Relaxed structures from a DFT study of these cases:
- tetrakis(tert-butoxo)hafnium adsorbed on a full inhibitor layer of ethanol (bound by EtOH → C2H5O* + ½ H2; 4.7 per nm²) on bare Cu(111)
- the reaction Hf(OtBu)4 → C16H35HfO4* + H* (by C-H scission; Hf(OtBu)4 = tetrakis(tert-butoxo)hafnium) at a full inhibitor layer of ethanol (bound by EtOH → C2H5O* + ½ H2; 4.7 per nm²) on bare Cu(111)
- the reaction Hf(OtBu)4 → Hf(OtBu)3* + OtBu* (Hf(OtBu)4 = tetrakis(tert-butoxo)hafnium) at a full inhibitor layer of ethanol (bound by EtOH → C2H5O* + ½ H2; 4.7 per nm²) on bare Cu(111)
- the reaction [C2H5O]* + Hf(OtBu)4 → OtBu* + [C2H5O]Hf(OtBu)3 (Hf(OtBu)4 = tetrakis(tert-butoxo)hafnium) at a full inhibitor layer of ethanol (bound by EtOH → C2H5O* + ½ H2; 4.7 per nm²) on bare Cu(111)
- tetrakis(tert-butoxo)hafnium adsorbed on a full inhibitor layer of ethanol (bound by EtOH → C2H5O* + ½ H2; 4.7 per nm²), less one molecule per cell, on bare Cu(111)
- the reaction [C2H5O]* + Hf(OtBu)4 → OtBu* + [C2H5O]Hf(OtBu)3 (Hf(OtBu)4 = tetrakis(tert-butoxo)hafnium) at a full inhibitor layer of ethanol (bound by EtOH → C2H5O* + ½ H2; 4.7 per nm²), less one molecule per cell, on bare Cu(111)
- the reaction Hf(OtBu)4 → Hf(OtBu)3* + OtBu* (Hf(OtBu)4 = tetrakis(tert-butoxo)hafnium) at a full inhibitor layer of ethanol (bound by EtOH → C2H5O* + ½ H2; 4.7 per nm²), less one molecule per cell, on bare Cu(111)
- the reaction Hf(OtBu)4 → C16H35HfO4* + H* (by C-H scission; Hf(OtBu)4 = tetrakis(tert-butoxo)hafnium) at a full inhibitor layer of ethanol (bound by EtOH → C2H5O* + ½ H2; 4.7 per nm²), less one molecule per cell, on bare Cu(111)

They can include metastable forms and reference structures, such as a clean host or a free molecule. Learned potentials proposed many of the starting structures, and made any amorphous part.

A slab (C14Cu108H35O7), relaxed in r2SCAN+rVV10 with the first 54 atoms held:
164
Lattice="13.0813 0 0 -6.5407 11.3288 0 0 0 25" pbc="T T F"
Cu 2.907 0 6
Cu 7.267 0 6
Cu 11.628 0 6
Cu 0.727 1.259 6
Cu 5.087 1.259 6
Cu 9.448 1.259 6
Cu -1.454 2.518 6
Cu 2.907 2.518 6
Cu 7.267 2.518 6
Cu 0.727 3.776 6
Cu 5.087 3.776 6
Cu 9.448 3.776 6
Cu -1.454 5.035 6
Cu 2.907 5.035 6
Cu 7.267 5.035 6
Cu -3.634 6.294 6
Cu 0.727 6.294 6
Cu 5.087 6.294 6
Cu -1.454 7.553 6
Cu 2.907 7.553 6
Cu 7.267 7.553 6
Cu -3.634 8.811 6
Cu 0.727 8.811 6
Cu 5.087 8.811 6
Cu -5.814 10.07 6
Cu -1.453 10.07 6
Cu 2.907 10.07 6
Cu 1.454 0 8.056
Cu 5.814 0 8.056
Cu 10.174 0 8.056
Cu -0.727 1.259 8.056
Cu 3.634 1.259 8.056
Cu 7.994 1.259 8.056
Cu 1.454 2.518 8.056
Cu 5.814 2.518 8.056
Cu 10.174 2.518 8.056
Cu -0.727 3.776 8.056
Cu 3.634 3.776 8.056
Cu 7.994 3.776 8.056
Cu -2.907 5.035 8.056
Cu 1.454 5.035 8.056
Cu 5.814 5.035 8.056
Cu -0.727 6.294 8.056
Cu 3.634 6.294 8.056
Cu 7.994 6.294 8.056
Cu -2.907 7.553 8.056
Cu 1.454 7.553 8.056
Cu 5.814 7.553 8.056
Cu -5.087 8.811 8.056
Cu -0.727 8.811 8.056
Cu 3.634 8.811 8.056
Cu -2.907 10.07 8.056
Cu 1.454 10.07 8.056
Cu 5.814 10.07 8.056
Cu 6.547 1.211 10.102
Cu 10.894 1.244 10.119
Cu 2.151 1.262 10.08
Cu 4.354 2.509 10.057
Cu 8.707 2.494 10.076
Cu 2.155 3.764 10.114
Cu 6.535 3.777 10.11
Cu 10.894 3.762 10.117
Cu -0.012 5.018 10.084
Cu 4.363 5.011 10.08
Cu 8.715 5.016 10.127
Cu 2.191 6.291 10.093
Cu 6.547 6.285 10.096
Cu 4.344 7.54 10.086
Cu 8.718 7.526 10.092
Cu -0.009 7.565 10.111
Cu -2.176 8.812 10.093
Cu 2.152 8.79 10.111
Cu 6.559 8.797 10.118
Cu -4.381 10.071 10.089
Cu 4.348 10.077 10.096
Cu -2.17 11.31 10.08
Cu 2.151 11.3 10.121
Cu 6.533 11.328 10.099
Cu -0.018 2.505 10.153
Cu -2.181 6.289 10.171
Cu 0.002 10.058 10.15
Cu 0.766 6.281 12.047
Cu 2.906 0.01 12.074
Cu 9.345 1.153 12.083
Cu 5.072 1.293 12.078
Cu 2.914 2.532 12.129
Cu 7.203 2.489 12.058
Cu 5.056 3.752 12.145
Cu 9.388 3.77 12.122
Cu 2.934 5.018 12.113
Cu 5.064 6.261 12.092
Cu -3.654 8.824 12.057
Cu 5.105 8.755 12.067
Cu 2.943 10.055 12.103
Cu 0.791 1.278 12.188
Cu -1.429 2.476 12.173
Cu 0.779 3.777 12.193
Cu 7.191 4.958 12.173
Cu -1.455 5.058 12.179
Cu -3.584 6.295 12.181
Cu -1.473 7.545 12.184
Cu 2.945 7.484 12.204
Cu 7.237 7.575 12.179
Cu 0.758 8.794 12.202
Cu -5.792 10.037 12.173
Cu -1.52 10.192 12.156
Cu 5.054 11.274 12.158
O 10.044 2.412 13.436
O -0.018 0.03 13.528
O 7.986 6.232 13.5
O -0.797 8.947 13.471
O 2.377 8.881 13.564
O -0.442 4.254 13.68
Cu 3.658 1.209 13.975
H 0.55 5.959 14.342
H 7.953 1.274 14.706
C 0.061 5.048 14.745
C 9.843 2.307 14.843
H 7.813 3.036 14.798
C 7.921 6.184 14.925
C 2.799 9.008 14.919
C -0.815 9.079 14.892
H -5.247 9.478 14.905
H 3.803 9.454 14.934
C -6.356 11.312 14.946
H 6.064 5.093 14.987
H 5.883 6.852 15.03
H 3.58 3.861 15.082
H -1.837 5.971 15.144
H 3.43 6.955 15.051
H -2.76 8.192 15.069
H -2.77 9.972 15.064
H 1.061 0.593 15.19
H 10.397 1.432 15.204
C 8.373 2.173 15.172
H 6.096 9.256 15.163
H -0.304 10.012 15.158
H 10.273 3.197 15.313
H 0.844 4.486 15.272
H 8.546 5.351 15.27
H 8.35 7.111 15.323
H -0.244 8.244 15.315
H 12.387 0.419 15.433
C 6.492 6.017 15.387
C -2.233 9.086 15.414
H 2.123 9.703 15.432
C 6.953 9.89 15.406
C 2.817 7.665 15.615
O 3.356 1.198 15.748
C -1.045 5.454 15.695
H 1.81 7.25 15.693
C 3.747 3.577 16.129
H -1.475 4.579 16.185
H 8.215 2.105 16.252
H 1.878 2.527 16.317
H 4.816 3.387 16.259
C 2.955 2.323 16.47
H 6.434 5.984 16.477
H -0.665 6.124 16.471
H -2.245 9.102 16.507
H 7.125 9.857 16.485
H 3.232 7.758 16.622
H 3.461 4.421 16.765
H 3.078 2.105 17.543

A slab (C16Cu108H39O7), relaxed in r2SCAN+rVV10 with the first 54 atoms held:
170
Lattice="13.0813 0 0 -6.5407 11.3288 0 0 0 32.5" pbc="T T F"
Cu 2.907 0 6
Cu 7.267 0 6
Cu 11.628 0 6
Cu 0.727 1.259 6
Cu 5.087 1.259 6
Cu 9.448 1.259 6
Cu -1.454 2.518 6
Cu 2.907 2.518 6
Cu 7.267 2.518 6
Cu 0.727 3.776 6
Cu 5.087 3.776 6
Cu 9.448 3.776 6
Cu -1.454 5.035 6
Cu 2.907 5.035 6
Cu 7.267 5.035 6
Cu -3.634 6.294 6
Cu 0.727 6.294 6
Cu 5.087 6.294 6
Cu -1.454 7.553 6
Cu 2.907 7.553 6
Cu 7.267 7.553 6
Cu -3.634 8.811 6
Cu 0.727 8.811 6
Cu 5.087 8.811 6
Cu -5.814 10.07 6
Cu -1.453 10.07 6
Cu 2.907 10.07 6
Cu 1.454 0 8.056
Cu 5.814 0 8.056
Cu 10.174 0 8.056
Cu -0.727 1.259 8.056
Cu 3.634 1.259 8.056
Cu 7.994 1.259 8.056
Cu 1.454 2.518 8.056
Cu 5.814 2.518 8.056
Cu 10.174 2.518 8.056
Cu -0.727 3.776 8.056
Cu 3.634 3.776 8.056
Cu 7.994 3.776 8.056
Cu -2.907 5.035 8.056
Cu 1.454 5.035 8.056
Cu 5.814 5.035 8.056
Cu -0.727 6.294 8.056
Cu 3.634 6.294 8.056
Cu 7.994 6.294 8.056
Cu -2.907 7.553 8.056
Cu 1.454 7.553 8.056
Cu 5.814 7.553 8.056
Cu -5.087 8.811 8.056
Cu -0.727 8.811 8.056
Cu 3.634 8.811 8.056
Cu -2.907 10.07 8.056
Cu 1.454 10.07 8.056
Cu 5.814 10.07 8.056
Cu 4.359 2.502 10.05
Cu 13.072 -0.001 10.1
Cu 2.145 1.244 10.087
Cu 6.543 1.219 10.095
Cu 10.883 1.24 10.114
Cu 8.711 2.498 10.08
Cu 2.168 3.765 10.085
Cu 6.541 3.779 10.107
Cu 10.889 3.752 10.085
Cu 0.006 5.016 10.098
Cu 4.343 5.009 10.099
Cu 8.719 5.022 10.134
Cu -2.2 6.309 10.136
Cu 2.175 6.29 10.115
Cu 6.555 6.283 10.082
Cu 0.001 7.528 10.115
Cu 8.718 7.537 10.09
Cu 4.36 7.552 10.088
Cu -2.164 8.814 10.099
Cu 2.16 8.8 10.093
Cu 6.53 8.798 10.149
Cu -4.381 10.07 10.098
Cu -0.003 10.07 10.129
Cu 4.352 10.066 10.098
Cu -2.17 11.298 10.094
Cu 2.147 11.313 10.147
Cu -0.007 2.506 10.183
Cu 2.93 0.014 12.124
Cu 11.582 -0.001 12.11
Cu 9.346 1.191 12.125
Cu 5.101 1.263 12.072
Cu 2.922 2.5 12.065
Cu 7.216 2.49 12.059
Cu 5.074 3.722 12.141
Cu 9.406 3.776 12.119
Cu -1.468 5.036 12.074
Cu 2.982 5.009 12.124
Cu 5.088 6.247 12.056
Cu 2.905 7.501 12.12
Cu 7.258 7.579 12.147
Cu -3.638 8.826 12.064
Cu 0.772 8.795 12.099
Cu 2.869 10.092 12.097
Cu -1.413 2.542 12.181
Cu 0.724 3.723 12.209
Cu 7.2 4.956 12.185
Cu -3.597 6.29 12.204
Cu 0.699 6.29 12.171
Cu -1.486 7.52 12.171
Cu 5.12 8.771 12.167
Cu -5.772 10.044 12.172
Cu -1.499 10.156 12.194
Cu 0.795 1.265 12.252
O 10.102 2.448 13.476
O 1.557 5.01 13.521
O 7.897 6.269 13.532
O 3.521 8.832 13.509
O -0.646 8.879 13.461
O 6.435 11.265 13.529
Cu 3.713 1.369 13.975
H 1.808 10.585 14.61
H 5.476 6.251 14.714
H 2.793 4.034 14.85
H 9.756 4.777 14.761
H 6.132 7.899 14.782
C 9.957 2.639 14.882
H 5.724 3.412 14.941
C 2.03 4.821 14.861
C 7.619 6.346 14.929
H -2.791 8.201 14.866
C -0.706 8.703 14.877
C 3.119 8.896 14.877
C 6.387 11.079 14.943
H 6.387 0.971 15.049
H -1.667 4.21 14.964
H 2.304 8.178 15.038
H -5.076 9.668 14.968
H 8.909 2.456 15.15
H -0.346 7.692 15.11
H 3.462 11.015 15.061
H 2.509 5.753 15.188
C 6.232 6.887 15.19
H -2.457 9.921 15.17
C 2.66 10.293 15.234
H 5.593 10.354 15.162
H 1.957 0.002 15.347
C 10.38 4.037 15.267
H -0.028 9.422 15.347
H 12.651 0.704 15.408
H 10.572 1.894 15.4
H 7.718 5.345 15.36
H 8.373 6.991 15.398
C -2.118 8.901 15.374
H 0.454 3.497 15.452
H 3.961 8.587 15.506
C -5.373 10.587 15.483
O 3.881 1.612 15.751
C 0.912 4.429 15.793
H 0.144 5.204 15.839
C 5.505 3.385 16.016
C 6.178 0.979 16.126
H 4.713 4.109 16.222
H 10.302 4.191 16.347
H 6.027 6.917 16.264
H 2.353 10.354 16.282
C 5.056 1.979 16.425
H -0.678 11.305 16.422
H -2.181 8.726 16.451
H 6.403 3.692 16.563
H -5.452 10.376 16.553
H 7.1 1.227 16.66
H 1.305 4.263 16.799
C 4.735 1.959 17.924
H 3.931 2.666 18.135
H 4.399 0.962 18.214
H 5.607 2.228 18.527

A molecule (C14H32HfO4), relaxed in r2SCAN+rVV10:
51
C14H32HfO4
C -0.311 -1.389 -4.224
C -0.198 0.114 -4.06
O -0.052 0.473 -2.717
H -0.411 -1.659 -5.277
H -1.184 -1.767 -3.687
H 0.576 -1.883 -3.822
H 0.663 0.491 -4.626
H -1.091 0.605 -4.467
Hf 0.099 0.319 -0.803
C -0.452 -2.873 1.246
C 0.736 -2.719 0.3
C 0.687 -3.771 -0.804
C 2.051 -2.803 1.068
O 0.663 -1.445 -0.305
H -1.387 -2.771 0.692
H -0.441 -3.849 1.735
H -0.422 -2.098 2.014
H 0.75 -4.778 -0.388
H -0.245 -3.682 -1.365
H 1.52 -3.626 -1.495
H 2.892 -2.651 0.389
H 2.085 -2.03 1.838
H 2.162 -3.777 1.549
C 1.592 1.817 2.191
C 2.259 2.077 0.842
C 2.453 3.573 0.619
C 3.591 1.338 0.752
O 1.413 1.591 -0.183
H 2.204 2.188 3.016
H 0.62 2.314 2.229
H 1.438 0.744 2.332
H 1.491 4.086 0.658
H 2.896 3.749 -0.362
H 3.108 4.002 1.38
H 4.284 1.68 1.523
H 3.431 0.265 0.878
H 4.045 1.506 -0.225
C -2.816 0.512 2.077
C -2.784 1.077 0.66
C -2.805 2.602 0.687
C -3.948 0.535 -0.163
O -1.581 0.661 0.05
H -3.729 0.808 2.596
H -2.77 -0.578 2.047
H -1.958 0.878 2.645
H -3.717 2.974 1.158
H -2.753 2.996 -0.33
H -1.946 2.978 1.246
H -4.906 0.831 0.269
H -3.905 -0.555 -0.198
H -3.894 0.916 -1.184

A slab (C28Cu108H66HfO10), relaxed in r2SCAN+rVV10 with the first 54 atoms held:
213
Lattice="13.0813 0 0 -6.5407 11.3288 0 0 0 30" pbc="T T F"
Cu 2.907 0 6
Cu 7.267 0 6
Cu 11.628 0 6
Cu 0.727 1.259 6
Cu 5.087 1.259 6
Cu 9.448 1.259 6
Cu -1.454 2.518 6
Cu 2.907 2.518 6
Cu 7.267 2.518 6
Cu 0.727 3.776 6
Cu 5.087 3.776 6
Cu 9.448 3.776 6
Cu -1.454 5.035 6
Cu 2.907 5.035 6
Cu 7.267 5.035 6
Cu -3.634 6.294 6
Cu 0.727 6.294 6
Cu 5.087 6.294 6
Cu -1.454 7.553 6
Cu 2.907 7.553 6
Cu 7.267 7.553 6
Cu -3.634 8.811 6
Cu 0.727 8.811 6
Cu 5.087 8.811 6
Cu -5.814 10.07 6
Cu -1.453 10.07 6
Cu 2.907 10.07 6
Cu 1.454 0 8.056
Cu 5.814 0 8.056
Cu 10.174 0 8.056
Cu -0.727 1.259 8.056
Cu 3.634 1.259 8.056
Cu 7.994 1.259 8.056
Cu 1.454 2.518 8.056
Cu 5.814 2.518 8.056
Cu 10.174 2.518 8.056
Cu -0.727 3.776 8.056
Cu 3.634 3.776 8.056
Cu 7.994 3.776 8.056
Cu -2.907 5.035 8.056
Cu 1.454 5.035 8.056
Cu 5.814 5.035 8.056
Cu -0.727 6.294 8.056
Cu 3.634 6.294 8.056
Cu 7.994 6.294 8.056
Cu -2.907 7.553 8.056
Cu 1.454 7.553 8.056
Cu 5.814 7.553 8.056
Cu -5.087 8.811 8.056
Cu -0.727 8.811 8.056
Cu 3.634 8.811 8.056
Cu -2.907 10.07 8.056
Cu 1.454 10.07 8.056
Cu 5.814 10.07 8.056
Cu 8.725 0.003 10.096
Cu 2.181 1.247 10.085
Cu 6.513 1.243 10.1
Cu 10.896 1.239 10.128
Cu -0.02 2.527 10.123
Cu 4.35 2.494 10.087
Cu 8.725 2.504 10.089
Cu 2.182 3.76 10.124
Cu 6.548 3.779 10.098
Cu 10.887 3.759 10.085
Cu 0.002 5.028 10.086
Cu 4.335 5.02 10.098
Cu 8.716 5.015 10.13
Cu -2.2 6.306 10.131
Cu 2.167 6.269 10.094
Cu 6.544 6.279 10.09
Cu -0.001 7.535 10.139
Cu 8.704 7.532 10.086
Cu 4.364 7.557 10.1
Cu -2.179 8.798 10.081
Cu 2.152 8.794 10.101
Cu 6.533 8.787 10.127
Cu -0.01 10.046 10.087
Cu -4.379 10.08 10.124
Cu 4.364 10.057 10.094
Cu -2.183 11.314 10.127
Cu 6.525 11.31 10.08
Cu 11.604 0.015 12.136
Cu 0.713 1.251 12.061
Cu 2.894 2.528 12.12
Cu 7.245 2.495 12.093
Cu 5.093 3.771 12.089
Cu 9.421 3.784 12.134
Cu -1.467 5.03 12.065
Cu 0.715 6.311 12.146
Cu 5.062 6.276 12.093
Cu 2.906 7.546 12.096
Cu 7.237 7.558 12.136
Cu -3.65 8.802 12.059
Cu -1.471 10.085 12.108
Cu 2.882 10.051 12.091
Cu 0.727 11.324 12.094
Cu 9.387 1.171 12.176
Cu 5.159 1.257 12.197
Cu -1.404 2.512 12.178
Cu 0.693 3.718 12.161
Cu 2.985 5.031 12.189
Cu 7.211 4.953 12.182
Cu -3.592 6.282 12.185
Cu -1.491 7.496 12.187
Cu 5.023 8.73 12.192
Cu 0.793 8.817 12.203
Cu -5.775 10.053 12.162
Cu -3.674 11.271 12.18
O 3.617 1.272 13.514
O 10.147 2.484 13.486
O 1.453 5.004 13.506
O 7.954 6.276 13.509
O -0.766 8.844 13.517
O 5.789 10.063 13.496
H -3.091 9.405 14.711
H 4.039 3.583 14.765
H 0.275 0.76 14.909
C 3.565 1.49 14.918
C 10.097 2.494 14.905
H -0.816 4.683 14.885
C 1.316 4.949 14.917
C 7.862 6.284 14.927
H 3.487 8.905 14.888
C -0.968 9.096 14.9
C 5.897 10.146 14.913
H -5.117 10.741 14.928
H 7.955 2.679 15.003
H 6.316 4.796 15.042
H -0.296 6.37 14.97
H 5.716 6.455 14.955
H 8.548 1.011 15.092
H 5.439 2.54 15.059
H -2.626 7.746 15.119
H 2.094 7.844 15.09
H -0.712 10.145 15.106
H 2.516 1.629 15.21
H 10.306 3.517 15.246
H 1.889 9.6 15.19
H 10.89 1.844 15.296
C 4.385 2.698 15.31
H 1.533 3.927 15.255
C -0.08 5.361 15.331
H 8.647 5.629 15.332
H 8.064 7.303 15.283
C -2.395 8.798 15.303
H 6.096 9.138 15.3
H 4.938 10.478 15.328
C -6.078 11.089 15.318
H 3.935 0.589 15.426
C 8.747 2.04 15.409
H 2.069 5.612 15.368
C 6.498 5.818 15.382
C 2.556 8.772 15.442
H -0.276 8.471 15.475
H 4.305 2.896 16.383
H -0.198 5.338 16.417
H -2.557 9.016 16.363
H -6.017 11.165 16.406
H 8.709 2.086 16.501
H 6.417 5.848 16.473
H -0.194 2.588 16.708
H 4.832 7.987 16.799
H 6.233 0.819 16.852
H 3.612 6.712 16.934
C 2.813 8.731 16.946
H 10.789 3.861 17.346
C 3.894 7.709 17.281
H 1.143 7.426 17.426
O 3.275 10.012 17.352
H 0.762 9.156 17.478
H 6.997 3.093 17.694
C 1.527 8.411 17.704
C 0.077 2.565 17.765
C 5.856 0.602 17.854
H 4.812 0.919 17.908
H 0.688 1.678 17.944
H 0.677 3.45 17.99
H -0.644 10.852 18.017
O 11.143 1.386 18.256
C -2.031 3.771 18.401
H 4.056 7.671 18.361
C -1.18 2.523 18.63
Hf 9.773 0.081 18.685
C 6.64 2.833 18.692
H -1.493 4.673 18.703
O 8.039 0.901 18.775
H 5.617 3.201 18.798
H 1.714 8.416 18.782
C 6.696 1.322 18.906
H 10.127 3.708 18.981
H 7.266 3.34 19.43
C -0.808 2.401 20.105
C 6.22 0.961 20.309
H -0.241 1.484 20.274
H -0.203 3.25 20.43
O 3.592 10.639 20.399
H 5.178 1.253 20.454
H -0.237 11.213 20.466
H 11.372 2.365 20.722
H 3.368 8.027 20.781
H 5.072 8.51 20.838
H 6.831 1.467 21.058
C 4.125 8.535 21.382
C 3.708 9.979 21.642
H 1.599 9.528 21.734
H 5.727 10.681 21.948
H 4.247 7.989 22.319
C 2.353 10.031 22.342
C 4.768 10.702 22.469
H 2.043 11.067 22.488
H 11.022 0.415 22.622
H 2.398 9.539 23.316
H 4.89 10.227 23.444

A slab (C28Cu108H66HfO10), relaxed in r2SCAN+rVV10 with the first 54 atoms held:
213
Lattice="13.0813 0 0 -6.5407 11.3288 0 0 0 30" pbc="T T F"
Cu 2.907 0 6
Cu 7.267 0 6
Cu 11.628 0 6
Cu 0.727 1.259 6
Cu 5.087 1.259 6
Cu 9.448 1.259 6
Cu -1.454 2.518 6
Cu 2.907 2.518 6
Cu 7.267 2.518 6
Cu 0.727 3.776 6
Cu 5.087 3.776 6
Cu 9.448 3.776 6
Cu -1.454 5.035 6
Cu 2.907 5.035 6
Cu 7.267 5.035 6
Cu -3.634 6.294 6
Cu 0.727 6.294 6
Cu 5.087 6.294 6
Cu -1.454 7.553 6
Cu 2.907 7.553 6
Cu 7.267 7.553 6
Cu -3.634 8.811 6
Cu 0.727 8.811 6
Cu 5.087 8.811 6
Cu -5.814 10.07 6
Cu -1.453 10.07 6
Cu 2.907 10.07 6
Cu 1.454 0 8.056
Cu 5.814 0 8.056
Cu 10.174 0 8.056
Cu -0.727 1.259 8.056
Cu 3.634 1.259 8.056
Cu 7.994 1.259 8.056
Cu 1.454 2.518 8.056
Cu 5.814 2.518 8.056
Cu 10.174 2.518 8.056
Cu -0.727 3.776 8.056
Cu 3.634 3.776 8.056
Cu 7.994 3.776 8.056
Cu -2.907 5.035 8.056
Cu 1.454 5.035 8.056
Cu 5.814 5.035 8.056
Cu -0.727 6.294 8.056
Cu 3.634 6.294 8.056
Cu 7.994 6.294 8.056
Cu -2.907 7.553 8.056
Cu 1.454 7.553 8.056
Cu 5.814 7.553 8.056
Cu -5.087 8.811 8.056
Cu -0.727 8.811 8.056
Cu 3.634 8.811 8.056
Cu -2.907 10.07 8.056
Cu 1.454 10.07 8.056
Cu 5.814 10.07 8.056
Cu 8.726 0.003 10.093
Cu 2.182 1.248 10.082
Cu 6.513 1.243 10.097
Cu 10.898 1.237 10.127
Cu -0.02 2.529 10.124
Cu 4.351 2.495 10.085
Cu 8.727 2.505 10.088
Cu 2.182 3.761 10.124
Cu 6.549 3.78 10.096
Cu 10.887 3.758 10.084
Cu 0.003 5.028 10.083
Cu 4.335 5.021 10.096
Cu 8.718 5.013 10.13
Cu -2.2 6.307 10.13
Cu 2.168 6.271 10.09
Cu 6.545 6.279 10.089
Cu 0 7.536 10.138
Cu 8.705 7.532 10.083
Cu 4.366 7.559 10.099
Cu -2.178 8.799 10.079
Cu 2.152 8.795 10.099
Cu 6.534 8.787 10.126
Cu -0.009 10.046 10.084
Cu -4.378 10.082 10.123
Cu 4.366 10.057 10.093
Cu -2.182 11.314 10.125
Cu 6.525 11.31 10.078
Cu 11.607 0.011 12.138
Cu 0.716 1.251 12.058
Cu 2.895 2.53 12.118
Cu 7.246 2.496 12.089
Cu 5.095 3.773 12.084
Cu 9.424 3.782 12.139
Cu -1.465 5.03 12.062
Cu 0.718 6.311 12.139
Cu 5.065 6.277 12.092
Cu 2.91 7.55 12.092
Cu 7.239 7.557 12.134
Cu -3.647 8.802 12.055
Cu -1.469 10.085 12.105
Cu 2.884 10.051 12.088
Cu 0.728 11.325 12.09
Cu 9.388 1.17 12.172
Cu 5.16 1.258 12.193
Cu -1.404 2.507 12.179
Cu 0.692 3.717 12.166
Cu 2.988 5.034 12.188
Cu 7.212 4.952 12.183
Cu -3.589 6.281 12.185
Cu -1.489 7.496 12.188
Cu 5.028 8.732 12.196
Cu 0.795 8.817 12.203
Cu -5.772 10.052 12.156
Cu -3.67 11.271 12.179
O 3.622 1.277 13.512
O 10.147 2.471 13.489
O 1.454 5.01 13.503
O 7.959 6.274 13.508
O -0.761 8.848 13.517
O 5.804 10.065 13.504
H -3.061 9.463 14.749
H 4.059 3.589 14.769
H 0.275 0.769 14.934
C 3.593 1.494 14.917
C 10.107 2.429 14.909
H -0.798 4.71 14.92
C 1.33 5.009 14.917
C 7.889 6.285 14.928
H -0.302 6.406 14.911
H 3.48 9.015 14.908
C -0.94 9.114 14.9
C 5.957 10.126 14.918
H -5.078 10.786 14.864
H 5.469 2.546 15.016
H 8.037 3.002 15.038
H 5.751 6.538 14.994
H 8.311 1.251 15.058
H 6.287 4.857 15.068
H -2.618 7.795 15.145
H 2.09 7.95 15.107
H -0.665 10.162 15.094
H 2.55 1.635 15.227
H 1.883 9.706 15.215
H 10.766 1.624 15.26
C 4.422 2.7 15.297
H 10.506 3.377 15.291
H 1.563 4.003 15.293
C -0.068 5.42 15.323
H 8.656 5.602 15.32
H 2.075 5.7 15.334
H 8.132 7.296 15.281
C -2.366 8.844 15.326
H 6.199 9.117 15.279
C -6.032 11.094 15.304
H 3.97 0.592 15.418
C 8.698 2.212 15.411
C 6.516 5.871 15.406
H 5.005 10.425 15.372
H -0.251 8.484 15.472
C 2.551 8.877 15.463
H 4.372 2.891 16.372
H -0.178 5.453 16.41
H -2.504 9.061 16.39
H -5.925 11.14 16.391
H 8.673 2.221 16.504
H 6.456 5.901 16.498
H -0.382 2.686 16.64
H 4.827 8.08 16.805
H 6.128 0.765 16.909
H 3.604 6.809 16.954
C 2.813 8.831 16.965
C 3.893 7.807 17.296
H 10.625 3.943 17.432
H 1.135 7.532 17.445
O 3.277 10.112 17.373
H 0.767 9.265 17.508
H 6.841 3.094 17.599
C -0.036 2.651 17.674
C 1.527 8.512 17.726
H 0.568 1.752 17.806
C 5.766 0.605 17.927
H 0.596 3.523 17.86
H 4.722 0.923 17.979
H -0.729 10.866 18.152
O 11.066 1.492 18.312
H 4.064 7.773 18.375
C -2.088 3.875 18.457
C -1.227 2.625 18.628
C 6.548 2.885 18.629
Hf 9.713 0.17 18.719
H -1.518 4.779 18.681
O 7.969 0.971 18.761
H 5.532 3.255 18.779
H 1.719 8.51 18.804
C 6.627 1.387 18.916
H 10.132 3.831 19.129
H 7.217 3.43 19.299
C -0.748 2.501 20.072
H -0.172 1.582 20.198
C 6.2 1.093 20.352
H -0.118 3.349 20.35
O 3.496 10.726 20.439
H 5.16 1.382 20.518
H 6.303 0.027 20.561
H 11.479 2.467 20.753
H 3.504 8.119 20.889
H 5.154 8.758 20.979
H 6.831 1.645 21.051
C 4.194 8.709 21.496
C 3.637 10.114 21.705
H 1.576 9.47 21.752
H 5.567 11.024 22.037
C 2.262 10.057 22.365
H 4.337 8.199 22.451
C 4.6 10.956 22.537
H 1.855 11.064 22.47
H 10.745 0.637 22.66
H 2.322 9.599 23.354
H 4.748 10.518 23.526
